Relaxed structures: La2Cu4Ge3As

In La2Cu4Ge3As, one Ge atom in 9 (site 1 of 3) was replaced by Si, Zn or Bi. All runs used one cell of 30 atoms, in which the atoms and the lattice relaxed.

La2Cu4Ge3As (P4mm), relaxed in r2SCAN:
{"group": "P4mm", "cell": {"a": 4.221, "c": 10.174}, "sites": [["As", "1b", 0.5, 0.5, 0.1217], ["Cu", "2c", 0, 0.5, 0.2546], ["Cu", "2c", 0, 0.5, 0.751], ["Ge", "1a", 0, 0, 0.3776], ["Ge", "1a", 0, 0, 0.6267], ["Ge", "1b", 0.5, 0.5, 0.8698], ["La", "1a", 0, 0, 0.9992], ["La", "1b", 0.5, 0.5, 0.5004]]}

La2Cu4Ge3As (P4mm), relaxed in PBEsol:
{"group": "P4mm", "cell": {"a": 4.178, "c": 10.081}, "sites": [["As", "1b", 0.5, 0.5, 0.1225], ["Cu", "2c", 0, 0.5, 0.2535], ["Cu", "2c", 0, 0.5, 0.751], ["Ge", "1a", 0, 0, 0.3774], ["Ge", "1a", 0, 0, 0.6269], ["Ge", "1b", 0.5, 0.5, 0.8703], ["La", "1a", 0, 0, 0.0001], ["La", "1b", 0.5, 0.5, 0.5004]]}

La2Cu4Ge3As (started in P4mm), relaxed in HSE06:
{"group": "Cmm2", "cell": {"a": 5.973, "b": 5.978, "c": 10.225}, "sites": [["As", "2b", 0, 0.5, 0.8804], ["Cu", "4c", 0.25, 0.25, 0.2486], ["Cu", "4c", 0.25, 0.25, 0.7463], ["Ge", "2a", 0, 0, 0.3747], ["Ge", "2a", 0, 0, 0.6202], ["Ge", "2b", 0, 0.5, 0.128], ["La", "2a", 0, 0, 0.0009], ["La", "2b", 0, 0.5, 0.4994]]}

La2Cu4Ge3As (started in P4mm), relaxed in HSEsol:
{"group": "Cmm2", "cell": {"a": 5.913, "b": 5.917, "c": 10.096}, "sites": [["As", "2b", 0, 0.5, 0.8794], ["Cu", "4c", 0.25, 0.25, 0.2485], ["Cu", "4c", 0.25, 0.25, 0.7468], ["Ge", "2a", 0, 0, 0.3741], ["Ge", "2a", 0, 0, 0.6209], ["Ge", "2b", 0, 0.5, 0.1283], ["La", "2a", 0, 0, 0.0006], ["La", "2b", 0, 0.5, 0.4995]]}

Si substituting for Ge (site 1 of 3) in La2Cu4Ge3As (P4mm), 1 in 9, relaxed in r2SCAN:
{"group": "Cmm2", "cell": {"a": 5.961, "b": 17.885, "c": 10.152}, "sites": [["As", "2b", 0, 0.5, 0.8781], ["As", "4e", 0, 0.1666, 0.8781], ["Cu", "4c", 0.25, 0.25, 0.2487], ["Cu", "4c", 0.25, 0.25, 0.7454], ["Cu", "8f", 0.2385, 0.08, 0.252], ["Cu", "8f", 0.249, 0.0832, 0.7447], ["Ge", "2a", 0, 0, 0.6186], ["Ge", "2b", 0, 0.5, 0.1316], ["Ge", "4e", 0, 0.1665, 0.1301], ["Ge", "4e", 0, 0.3334, 0.6215], ["Ge", "4e", 0, 0.335, 0.3707], ["La", "2a", 0, 0, 0.9995], ["La", "2b", 0, 0.5, 0.4993], ["La", "4e", 0, 0.1667, 0.4987], ["La", "4e", 0, 0.3335, 0.0021], ["Si", "2a", 0, 0, 0.3763]]}

Si substituting for Ge (site 1 of 3) in La2Cu4Ge3As (P4mm), 1 in 9, relaxed in PBEsol:
{"group": "Cmm2", "cell": {"a": 5.9, "b": 17.701, "c": 10.062}, "sites": [["As", "2b", 0, 0.5, 0.8774], ["As", "4e", 0, 0.1666, 0.8774], ["Cu", "4c", 0.25, 0.25, 0.2488], ["Cu", "4c", 0.25, 0.25, 0.7465], ["Cu", "8f", 0.2393, 0.0802, 0.2518], ["Cu", "8f", 0.249, 0.0832, 0.7459], ["Ge", "2a", 0, 0, 0.619], ["Ge", "2b", 0, 0.5, 0.1311], ["Ge", "4e", 0, 0.1666, 0.1296], ["Ge", "4e", 0, 0.3334, 0.6216], ["Ge", "4e", 0, 0.335, 0.3704], ["La", "2a", 0, 0, 0.9988], ["La", "2b", 0, 0.5, 0.4994], ["La", "4e", 0, 0.1667, 0.4987], ["La", "4e", 0, 0.3335, 0.001], ["Si", "2a", 0, 0, 0.3763]]}

Si substituting for Ge (site 1 of 3) in La2Cu4Ge3As (P4mm), 1 in 9, relaxed in HSE06:
{"group": "Cmm2", "cell": {"a": 5.964, "b": 17.909, "c": 10.202}, "sites": [["As", "2b", 0, 0.5, 0.8802], ["As", "4e", 0, 0.1666, 0.8801], ["Cu", "4c", 0.25, 0.25, 0.2483], ["Cu", "4c", 0.25, 0.25, 0.7462], ["Cu", "8f", 0.2405, 0.0805, 0.2514], ["Cu", "8f", 0.249, 0.0831, 0.7456], ["Ge", "2a", 0, 0, 0.6164], ["Ge", "2b", 0, 0.5, 0.1293], ["Ge", "4e", 0, 0.1664, 0.1281], ["Ge", "4e", 0, 0.3334, 0.6194], ["Ge", "4e", 0, 0.3347, 0.3726], ["La", "2a", 0, 0, 0.9999], ["La", "2b", 0, 0.5, 0.499], ["La", "4e", 0, 0.1666, 0.4986], ["La", "4e", 0, 0.3335, 0.0021], ["Si", "2a", 0, 0, 0.3773]]}

Si substituting for Ge (site 1 of 3) in La2Cu4Ge3As (P4mm), 1 in 9, relaxed in HSEsol:
{"group": "Cmm2", "cell": {"a": 5.905, "b": 17.73, "c": 10.075}, "sites": [["As", "2b", 0, 0.5, 0.8791], ["As", "4e", 0, 0.1666, 0.8792], ["Cu", "4c", 0.25, 0.25, 0.2482], ["Cu", "4c", 0.25, 0.25, 0.7467], ["Cu", "8f", 0.2408, 0.0806, 0.2511], ["Cu", "8f", 0.2489, 0.0832, 0.7462], ["Ge", "2a", 0, 0, 0.6173], ["Ge", "2b", 0, 0.5, 0.1296], ["Ge", "4e", 0, 0.1665, 0.1285], ["Ge", "4e", 0, 0.3334, 0.6201], ["Ge", "4e", 0, 0.3347, 0.3719], ["La", "2a", 0, 0, 0.9994], ["La", "2b", 0, 0.5, 0.4993], ["La", "4e", 0, 0.1666, 0.4987], ["La", "4e", 0, 0.3335, 0.0016], ["Si", "2a", 0, 0, 0.3766]]}

Zn substituting for Ge (site 1 of 3) in La2Cu4Ge3As (P4mm), 1 in 9, relaxed in r2SCAN:
{"group": "Cmm2", "cell": {"a": 5.959, "b": 17.864, "c": 10.219}, "sites": [["As", "2b", 0, 0.5, 0.8791], ["As", "4e", 0, 0.1666, 0.8776], ["Cu", "4c", 0.25, 0.25, 0.2496], ["Cu", "4c", 0.25, 0.25, 0.7453], ["Cu", "8f", 0.2436, 0.081, 0.7465], ["Cu", "8f", 0.2491, 0.4144, 0.2472], ["Ge", "2a", 0, 0, 0.6124], ["Ge", "2b", 0, 0.5, 0.1353], ["Ge", "4e", 0, 0.1669, 0.1303], ["Ge", "4e", 0, 0.3345, 0.3756], ["Ge", "4e", 0, 0.3346, 0.6247], ["La", "2a", 0, 0, 0.0069], ["La", "2b", 0, 0.5, 0.5013], ["La", "4e", 0, 0.1673, 0.502], ["La", "4e", 0, 0.3334, 0.9963], ["Zn", "2a", 0, 0, 0.3677]]}

Zn substituting for Ge (site 1 of 3) in La2Cu4Ge3As (P4mm), 1 in 9, relaxed in PBEsol:
{"group": "Cmm2", "cell": {"a": 5.893, "b": 17.671, "c": 10.139}, "sites": [["As", "2b", 0, 0.5, 0.879], ["As", "4e", 0, 0.1666, 0.8772], ["Cu", "4c", 0.25, 0.25, 0.2498], ["Cu", "4c", 0.25, 0.25, 0.7463], ["Cu", "8f", 0.2443, 0.0811, 0.7475], ["Cu", "8f", 0.2499, 0.4148, 0.2473], ["Ge", "2a", 0, 0, 0.6129], ["Ge", "2b", 0, 0.5, 0.1339], ["Ge", "4e", 0, 0.167, 0.1294], ["Ge", "4e", 0, 0.3345, 0.3752], ["Ge", "4e", 0, 0.3346, 0.6246], ["La", "2a", 0, 0, 0.005], ["La", "2b", 0, 0.5, 0.5009], ["La", "4e", 0, 0.1675, 0.5015], ["La", "4e", 0, 0.3333, 0.9962], ["Zn", "2a", 0, 0, 0.3694]]}

Zn substituting for Ge (site 1 of 3) in La2Cu4Ge3As (P4mm), 1 in 9, relaxed in HSE06:
{"group": "Cmm2", "cell": {"a": 5.968, "b": 17.9, "c": 10.277}, "sites": [["As", "2b", 0, 0.5, 0.8815], ["As", "4e", 0, 0.1666, 0.8798], ["Cu", "4c", 0.25, 0.25, 0.2495], ["Cu", "4c", 0.25, 0.25, 0.7464], ["Cu", "8f", 0.2439, 0.0811, 0.7478], ["Cu", "8f", 0.2464, 0.4137, 0.2454], ["Ge", "2a", 0, 0, 0.6106], ["Ge", "2b", 0, 0.5, 0.1324], ["Ge", "4e", 0, 0.167, 0.1279], ["Ge", "4e", 0, 0.3345, 0.6228], ["Ge", "4e", 0, 0.3348, 0.3779], ["La", "2a", 0, 0, 0.0068], ["La", "2b", 0, 0.5, 0.5028], ["La", "4e", 0, 0.1677, 0.5031], ["La", "4e", 0, 0.3332, 0.9957], ["Zn", "2a", 0, 0, 0.3674]]}

Zn substituting for Ge (site 1 of 3) in La2Cu4Ge3As (P4mm), 1 in 9, relaxed in HSEsol:
{"group": "Cmm2", "cell": {"a": 5.909, "b": 17.723, "c": 10.14}, "sites": [["As", "2b", 0, 0.5, 0.8804], ["As", "4e", 0, 0.1666, 0.8788], ["Cu", "4c", 0.25, 0.25, 0.2495], ["Cu", "4c", 0.25, 0.25, 0.7468], ["Cu", "8f", 0.2443, 0.0812, 0.7482], ["Cu", "8f", 0.2473, 0.414, 0.2456], ["Ge", "2a", 0, 0, 0.6117], ["Ge", "2b", 0, 0.5, 0.1329], ["Ge", "4e", 0, 0.167, 0.1284], ["Ge", "4e", 0, 0.3344, 0.6231], ["Ge", "4e", 0, 0.3348, 0.3769], ["La", "2a", 0, 0, 0.0059], ["La", "2b", 0, 0.5, 0.5026], ["La", "4e", 0, 0.1676, 0.5029], ["La", "4e", 0, 0.3332, 0.9957], ["Zn", "2a", 0, 0, 0.3678]]}

Bi substituting for Ge (site 1 of 3) in La2Cu4Ge3As (P4mm), 1 in 9, relaxed in r2SCAN:
{"group": "Cmm2", "cell": {"a": 6.031, "b": 18.076, "c": 10.246}, "sites": [["As", "2b", 0, 0.5, 0.879], ["As", "4e", 0, 0.167, 0.879], ["Bi", "2a", 0, 0, 0.362], ["Cu", "4c", 0.25, 0.25, 0.2505], ["Cu", "4c", 0.25, 0.25, 0.7453], ["Cu", "8f", 0.2191, 0.4058, 0.238], ["Cu", "8f", 0.2474, 0.4156, 0.7479], ["Ge", "2a", 0, 0, 0.638], ["Ge", "2b", 0, 0.5, 0.1274], ["Ge", "4e", 0, 0.1678, 0.1296], ["Ge", "4e", 0, 0.3286, 0.3807], ["Ge", "4e", 0, 0.3332, 0.6263], ["La", "2a", 0, 0, 0.0015], ["La", "2b", 0, 0.5, 0.5069], ["La", "4e", 0, 0.1683, 0.5049], ["La", "4e", 0, 0.3323, 0.9947]]}

Bi substituting for Ge (site 1 of 3) in La2Cu4Ge3As (P4mm), 1 in 9, relaxed in PBEsol:
{"group": "Cmm2", "cell": {"a": 5.961, "b": 17.866, "c": 10.178}, "sites": [["As", "2b", 0, 0.5, 0.879], ["As", "4e", 0, 0.1668, 0.8775], ["Bi", "2a", 0, 0, 0.3602], ["Cu", "4c", 0.25, 0.25, 0.2504], ["Cu", "4c", 0.25, 0.25, 0.7466], ["Cu", "8f", 0.2199, 0.4057, 0.2383], ["Cu", "8f", 0.2466, 0.416, 0.7492], ["Ge", "2a", 0, 0, 0.6368], ["Ge", "2b", 0, 0.5, 0.1278], ["Ge", "4e", 0, 0.168, 0.1286], ["Ge", "4e", 0, 0.3284, 0.3815], ["Ge", "4e", 0, 0.3333, 0.6265], ["La", "2a", 0, 0, 0.0005], ["La", "2b", 0, 0.5, 0.5053], ["La", "4e", 0, 0.168, 0.5052], ["La", "4e", 0, 0.3324, 0.9941]]}

Bi substituting for Ge (site 1 of 3) in La2Cu4Ge3As (P4mm), 1 in 9, relaxed in HSE06:
{"group": "Cmm2", "cell": {"a": 6.035, "b": 18.097, "c": 10.293}, "sites": [["As", "2b", 0, 0.5, 0.8802], ["As", "4e", 0, 0.1672, 0.8812], ["Bi", "2a", 0, 0, 0.3643], ["Cu", "4c", 0.25, 0.25, 0.2498], ["Cu", "4c", 0.25, 0.25, 0.7462], ["Cu", "8f", 0.2223, 0.407, 0.2388], ["Cu", "8f", 0.2481, 0.4154, 0.7484], ["Ge", "2a", 0, 0, 0.635], ["Ge", "2b", 0, 0.5, 0.1252], ["Ge", "4e", 0, 0.1678, 0.1274], ["Ge", "4e", 0, 0.3292, 0.3814], ["Ge", "4e", 0, 0.3332, 0.6239], ["La", "2a", 0, 0, 0.0016], ["La", "2b", 0, 0.5, 0.5068], ["La", "4e", 0, 0.1685, 0.504], ["La", "4e", 0, 0.3324, 0.9954]]}

Bi substituting for Ge (site 1 of 3) in La2Cu4Ge3As (P4mm), 1 in 9, relaxed in HSEsol:
{"group": "Cmm2", "cell": {"a": 5.972, "b": 17.908, "c": 10.162}, "sites": [["As", "2b", 0, 0.5, 0.8794], ["As", "4e", 0, 0.167, 0.8797], ["Bi", "2a", 0, 0, 0.3633], ["Cu", "4c", 0.25, 0.25, 0.2498], ["Cu", "4c", 0.25, 0.25, 0.7468], ["Cu", "8f", 0.2222, 0.4069, 0.2389], ["Cu", "8f", 0.2475, 0.4155, 0.7489], ["Ge", "2a", 0, 0, 0.6355], ["Ge", "2b", 0, 0.5, 0.1257], ["Ge", "4e", 0, 0.1679, 0.1276], ["Ge", "4e", 0, 0.3291, 0.3809], ["Ge", "4e", 0, 0.3331, 0.6245], ["La", "2a", 0, 0, 0.0011], ["La", "2b", 0, 0.5, 0.5064], ["La", "4e", 0, 0.1683, 0.5043], ["La", "4e", 0, 0.3325, 0.9953]]}
